Relaxed structures from a DFT study of the asymmetric 52.2° grain boundary (5 -11 3)/(-5 -9 7) (Σ31) in fcc Ir

They can include metastable forms and reference structures, such as a clean host or a free molecule. Learned potentials proposed many of the starting structures, and made any amorphous part.

A form of the boundary (Ir192), relaxed in r2SCAN:
192
Lattice="9.4182 0 -0.0086 0.7849 9.7713 -0.0026 0.6697 -0.4072 30.3019" pbc="T T T"
Ir 0.392 4.886 0
Ir 5.102 4.886 0
Ir 1.175 7.449 0.304
Ir 5.884 7.449 0.304
Ir 1.174 0.284 0.618
Ir 5.883 0.284 0.618
Ir 1.956 2.874 0.961
Ir 6.665 2.874 0.961
Ir 2.745 5.442 1.232
Ir 7.454 5.442 1.232
Ir 3.529 8.019 1.49
Ir 8.239 8.019 1.49
Ir 3.539 0.874 1.829
Ir 8.249 0.874 1.829
Ir 4.317 3.462 2.212
Ir 9.026 3.462 2.212
Ir 5.111 6.003 2.494
Ir 9.82 6.003 2.494
Ir 1.165 8.586 2.762
Ir 5.874 8.586 2.762
Ir 1.171 1.402 3.074
Ir 5.88 1.402 3.074
Ir 1.963 4.04 3.442
Ir 6.672 4.04 3.442
Ir 2.781 6.559 3.654
Ir 7.49 6.559 3.654
Ir 3.544 9.169 3.931
Ir 8.253 9.169 3.931
Ir 3.51 2.014 4.321
Ir 8.219 2.014 4.322
Ir 4.318 4.631 4.798
Ir 9.028 4.631 4.798
Ir 5.074 7.157 4.957
Ir 9.783 7.157 4.957
Ir 0.357 -0.01 5.276
Ir 5.066 -0.01 5.276
Ir 1.16 2.529 5.49
Ir 5.869 2.529 5.49
Ir 2.696 7.744 5.905
Ir 7.405 7.744 5.905
Ir 2.692 0.504 6.362
Ir 7.401 0.504 6.362
Ir 3.466 3.078 6.79
Ir 8.175 3.078 6.79
Ir 1.079 4.466 7.151
Ir 5.788 4.466 7.151
Ir 3.482 5.7 7.345
Ir 8.191 5.7 7.345
Ir 1.039 7.084 7.73
Ir 5.748 7.084 7.73
Ir 0.337 0.002 8.179
Ir 5.046 0.002 8.179
Ir 3.505 8.452 8.202
Ir 8.214 8.452 8.202
Ir 2.681 1.321 8.751
Ir 7.391 1.321 8.751
Ir 5.027 2.613 8.969
Ir 9.736 2.613 8.969
Ir 2.666 3.944 9.242
Ir 7.375 3.944 9.242
Ir 5.026 5.275 9.575
Ir 9.736 5.275 9.575
Ir 2.666 6.586 9.903
Ir 7.375 6.586 9.903
Ir 5.059 7.921 10.211
Ir 9.768 7.921 10.211
Ir 2.665 9.252 10.55
Ir 7.374 9.252 10.55
Ir 4.258 0.8 10.811
Ir 8.967 0.8 10.811
Ir 1.885 2.141 11.146
Ir 6.594 2.141 11.146
Ir 4.243 3.454 11.438
Ir 8.952 3.454 11.438
Ir 1.878 4.765 11.747
Ir 6.587 4.765 11.747
Ir 4.248 6.107 12.052
Ir 8.957 6.107 12.052
Ir 1.898 7.416 12.381
Ir 6.607 7.416 12.381
Ir 4.241 8.739 12.68
Ir 8.951 8.739 12.68
Ir 1.101 0.305 12.989
Ir 5.81 0.305 12.989
Ir 3.464 1.616 13.291
Ir 8.173 1.616 13.291
Ir 1.101 2.944 13.619
Ir 5.81 2.944 13.619
Ir 3.464 4.271 13.897
Ir 8.173 4.271 13.897
Ir 1.108 5.589 14.221
Ir 5.817 5.589 14.221
Ir 3.462 6.913 14.551
Ir 8.171 6.913 14.551
Ir 1.107 8.241 14.827
Ir 5.816 8.241 14.827
Ir 3.461 9.565 15.149
Ir 8.17 9.565 15.151
Ir 5.029 1.118 15.475
Ir 9.738 1.118 15.475
Ir 2.674 2.445 15.752
Ir 7.383 2.445 15.752
Ir 5.029 3.77 16.082
Ir 9.738 3.77 16.082
Ir 2.673 5.087 16.405
Ir 7.382 5.087 16.405
Ir 5.035 6.414 16.683
Ir 9.745 6.414 16.683
Ir 2.672 7.742 17.011
Ir 7.381 7.742 17.011
Ir 5.035 9.053 17.314
Ir 9.745 9.053 17.314
Ir 1.895 0.619 17.622
Ir 6.604 0.619 17.622
Ir 4.238 1.943 17.922
Ir 8.947 1.943 17.922
Ir 1.888 3.252 18.251
Ir 6.598 3.252 18.251
Ir 4.258 4.593 18.556
Ir 8.967 4.593 18.556
Ir 1.893 5.905 18.865
Ir 6.602 5.905 18.865
Ir 4.252 7.217 19.157
Ir 8.961 7.217 19.157
Ir 1.878 8.558 19.492
Ir 6.587 8.558 19.492
Ir 3.471 0.106 19.752
Ir 8.18 0.106 19.753
Ir 1.077 1.437 20.091
Ir 5.786 1.437 20.091
Ir 3.47 2.772 20.399
Ir 8.179 2.772 20.399
Ir 1.11 4.083 20.728
Ir 5.819 4.083 20.728
Ir 3.47 5.414 21.061
Ir 8.179 5.414 21.061
Ir 1.11 6.745 21.333
Ir 5.819 6.745 21.333
Ir 3.455 8.037 21.552
Ir 8.164 8.037 21.552
Ir 2.631 0.906 22.1
Ir 7.34 0.906 22.1
Ir 5.8 9.356 22.124
Ir 10.509 9.356 22.124
Ir 5.097 2.274 22.573
Ir 9.806 2.274 22.573
Ir 2.654 3.658 22.958
Ir 7.363 3.658 22.958
Ir 5.057 4.893 23.152
Ir 9.766 4.893 23.152
Ir 2.67 6.28 23.513
Ir 7.379 6.28 23.513
Ir 3.444 8.854 23.941
Ir 8.153 8.854 23.941
Ir 3.44 1.615 24.398
Ir 8.149 1.615 24.398
Ir 4.976 6.829 24.812
Ir 9.685 6.829 24.812
Ir 5.779 9.368 25.027
Ir 10.488 9.368 25.027
Ir 1.063 2.201 25.346
Ir 5.772 2.201 25.346
Ir 1.818 4.727 25.504
Ir 6.527 4.727 25.504
Ir 2.626 7.344 25.981
Ir 7.335 7.344 25.981
Ir 2.593 0.189 26.371
Ir 7.302 0.189 26.371
Ir 3.355 2.8 26.648
Ir 8.065 2.8 26.648
Ir 4.173 5.318 26.86
Ir 8.882 5.318 26.86
Ir 4.965 7.956 27.229
Ir 9.674 7.956 27.229
Ir 4.971 0.772 27.54
Ir 9.681 0.772 27.54
Ir 1.025 3.355 27.808
Ir 5.734 3.355 27.808
Ir 1.82 5.896 28.091
Ir 6.529 5.896 28.091
Ir 2.597 8.484 28.473
Ir 7.306 8.484 28.473
Ir 2.607 1.339 28.812
Ir 7.316 1.339 28.812
Ir 3.391 3.917 29.071
Ir 8.1 3.917 29.071
Ir 4.181 6.484 29.341
Ir 8.89 6.484 29.341
Ir 4.962 9.074 29.685
Ir 9.671 9.074 29.685
Ir 4.962 1.909 29.998
Ir 9.671 1.909 29.998

A form of the boundary (Ir204), relaxed in r2SCAN:
204
Lattice="9.4182 0 -0.0016 0.7849 9.7713 -0.0047 -1.2789 -1.0186 32.1556" pbc="T T T"
Ir 0.384 1.284 0.167
Ir 5.107 1.284 0.157
Ir 1.185 3.875 0.456
Ir 5.889 3.874 0.464
Ir 1.956 6.467 0.803
Ir 6.667 6.462 0.78
Ir 2.743 9.044 1.094
Ir 7.448 9.05 1.11
Ir 2.745 1.833 1.363
Ir 7.454 1.846 1.38
Ir 3.531 4.429 1.679
Ir 8.242 4.439 1.667
Ir 4.329 7.045 1.985
Ir 9.03 7.048 1.989
Ir 9.815 9.622 2.344
Ir 5.081 9.625 2.357
Ir 0.394 2.412 2.617
Ir 5.121 2.406 2.638
Ir 1.168 4.995 2.932
Ir 5.883 5 2.928
Ir 6.661 7.603 3.238
Ir 1.961 7.595 3.264
Ir 1.951 0.409 3.569
Ir 6.657 0.44 3.578
Ir 2.785 2.976 3.795
Ir 7.476 2.97 3.813
Ir 3.565 5.582 4.103
Ir 8.265 5.601 4.091
Ir 4.313 8.168 4.494
Ir 9.013 8.197 4.501
Ir 4.356 1.015 4.923
Ir 8.941 0.997 4.891
Ir 0.365 3.544 5.13
Ir 5.112 3.559 5.111
Ir 1.142 6.177 5.445
Ir 5.856 6.17 5.457
Ir 6.658 8.714 5.671
Ir 1.953 8.785 5.748
Ir 1.884 1.576 5.962
Ir 2.742 4.163 6.093
Ir 7.456 4.158 6.068
Ir 3.451 6.713 6.516
Ir 8.166 6.67 6.519
Ir 9.057 9.234 6.966
Ir 4.31 9.294 6.963
Ir 5.98 0.869 7.316
Ir 8.405 2.063 7.466
Ir 3.728 2.178 7.62
Ir 1.191 3.411 7.932
Ir 5.968 3.468 7.954
Ir 8.424 4.834 8.341
Ir 3.744 4.857 8.342
Ir 1.36 6.139 8.334
Ir 6.062 6.169 8.369
Ir 3.687 7.507 8.905
Ir 8.41 7.479 8.903
Ir 1.314 8.772 9.08
Ir 6.014 8.781 9.099
Ir 2.861 0.331 9.416
Ir 7.604 0.335 9.376
Ir 0.537 1.624 9.721
Ir 5.248 1.647 9.766
Ir 2.867 2.96 10.053
Ir 7.597 2.963 10.058
Ir 0.555 4.294 10.364
Ir 5.266 4.314 10.392
Ir 2.882 5.633 10.704
Ir 7.591 5.631 10.705
Ir 0.552 6.946 10.965
Ir 5.259 6.963 10.956
Ir 2.881 8.293 11.292
Ir 7.595 8.293 11.291
Ir -0.253 -0.179 11.579
Ir 4.454 -0.167 11.599
Ir 2.09 1.148 11.904
Ir 6.819 1.146 11.916
Ir -0.247 2.483 12.199
Ir 4.462 2.49 12.207
Ir 2.108 3.792 12.535
Ir 6.82 3.795 12.54
Ir 4.455 5.126 12.842
Ir 9.171 5.135 12.827
Ir 2.107 6.452 13.147
Ir 6.813 6.456 13.138
Ir 9.171 7.766 13.448
Ir 4.462 7.765 13.451
Ir 2.105 9.097 13.764
Ir 6.805 9.097 13.755
Ir 8.393 0.645 14.049
Ir 3.679 0.65 14.053
Ir 1.322 1.968 14.385
Ir 6.031 1.968 14.378
Ir 3.673 3.296 14.696
Ir 8.394 3.291 14.678
Ir 1.318 4.625 14.998
Ir 6.031 4.625 14.985
Ir 3.672 5.944 15.319
Ir 8.383 5.943 15.313
Ir 1.316 7.273 15.623
Ir 6.025 7.271 15.623
Ir 3.674 8.592 15.918
Ir 8.386 8.591 15.913
Ir 0.533 0.147 16.242
Ir 5.245 0.146 16.237
Ir 2.894 1.467 16.532
Ir 7.603 1.464 16.532
Ir 0.536 2.795 16.841
Ir 5.247 2.794 16.836
Ir 2.888 4.112 17.17
Ir 7.601 4.112 17.157
Ir 0.525 5.447 17.477
Ir 5.246 5.441 17.459
Ir 2.887 6.769 17.777
Ir 7.596 6.769 17.77
Ir 0.525 8.093 18.106
Ir 5.24 8.087 18.102
Ir 2.113 -0.36 18.4
Ir 6.814 -0.359 18.39
Ir -0.252 0.971 18.706
Ir 4.457 0.973 18.704
Ir 2.105 2.281 19.016
Ir 6.812 2.286 19.008
Ir -0.252 3.603 19.328
Ir 4.464 3.611 19.313
Ir 2.099 4.942 19.615
Ir 6.811 4.946 19.62
Ir 4.457 6.247 19.948
Ir 9.166 6.254 19.956
Ir 2.1 7.592 20.238
Ir 6.828 7.59 20.251
Ir 4.465 8.904 20.556
Ir 9.172 8.916 20.575
Ir 1.324 0.445 20.864
Ir 6.038 0.445 20.863
Ir 3.66 1.775 21.199
Ir 8.366 1.791 21.189
Ir 1.328 3.107 21.45
Ir 6.037 3.105 21.451
Ir 3.653 4.424 21.763
Ir 8.364 4.444 21.791
Ir 1.321 5.775 22.096
Ir 6.051 5.778 22.101
Ir 3.67 7.09 22.389
Ir 8.382 7.114 22.434
Ir 6.057 8.406 22.739
Ir 1.314 8.402 22.779
Ir 2.905 -0.043 23.056
Ir 7.604 -0.034 23.075
Ir 5.232 1.23 23.25
Ir 0.509 1.258 23.252
Ir 2.857 2.568 23.786
Ir 7.558 2.598 23.82
Ir 0.495 3.904 23.813
Ir 5.174 3.881 23.813
Ir 2.95 5.27 24.2
Ir 7.728 5.326 24.223
Ir 5.191 6.559 24.535
Ir 0.514 6.674 24.689
Ir 2.939 7.868 24.839
Ir 4.609 -0.557 25.192
Ir -0.138 -0.497 25.189
Ir 5.468 2.025 25.638
Ir 0.752 2.067 25.636
Ir 1.463 4.58 26.087
Ir 6.177 4.574 26.062
Ir 7.035 7.162 26.193
Ir 6.965 -0.047 26.407
Ir 2.261 0.023 26.484
Ir 3.063 2.567 26.698
Ir 7.777 2.56 26.71
Ir 3.807 5.178 27.044
Ir 8.554 5.194 27.025
Ir 4.563 7.723 27.232
Ir -0.022 7.74 27.264
Ir -0.094 0.54 27.653
Ir 4.605 0.57 27.661
Ir 0.654 3.137 28.064
Ir 5.354 3.155 28.052
Ir 1.443 5.768 28.342
Ir 6.134 5.762 28.359
Ir 2.262 8.298 28.576
Ir 6.968 8.328 28.586
Ir 2.258 1.135 28.917
Ir 6.958 1.143 28.891
Ir 3.035 3.738 29.227
Ir 7.751 3.742 29.222
Ir 3.798 6.332 29.517
Ir 8.525 6.326 29.538
Ir -0.896 -0.884 29.811
Ir 3.838 -0.888 29.798
Ir -0.111 1.69 30.165
Ir 4.59 1.693 30.169
Ir 0.677 4.299 30.488
Ir 5.387 4.308 30.476
Ir 1.465 6.891 30.775
Ir 6.174 6.904 30.792
Ir 1.471 -0.313 31.045
Ir 6.176 -0.306 31.061
Ir 2.252 2.276 31.375
Ir 6.963 2.27 31.352
Ir 3.029 4.864 31.691
Ir 7.734 4.862 31.699
Ir 3.812 7.453 31.998
Ir 8.535 7.454 31.988
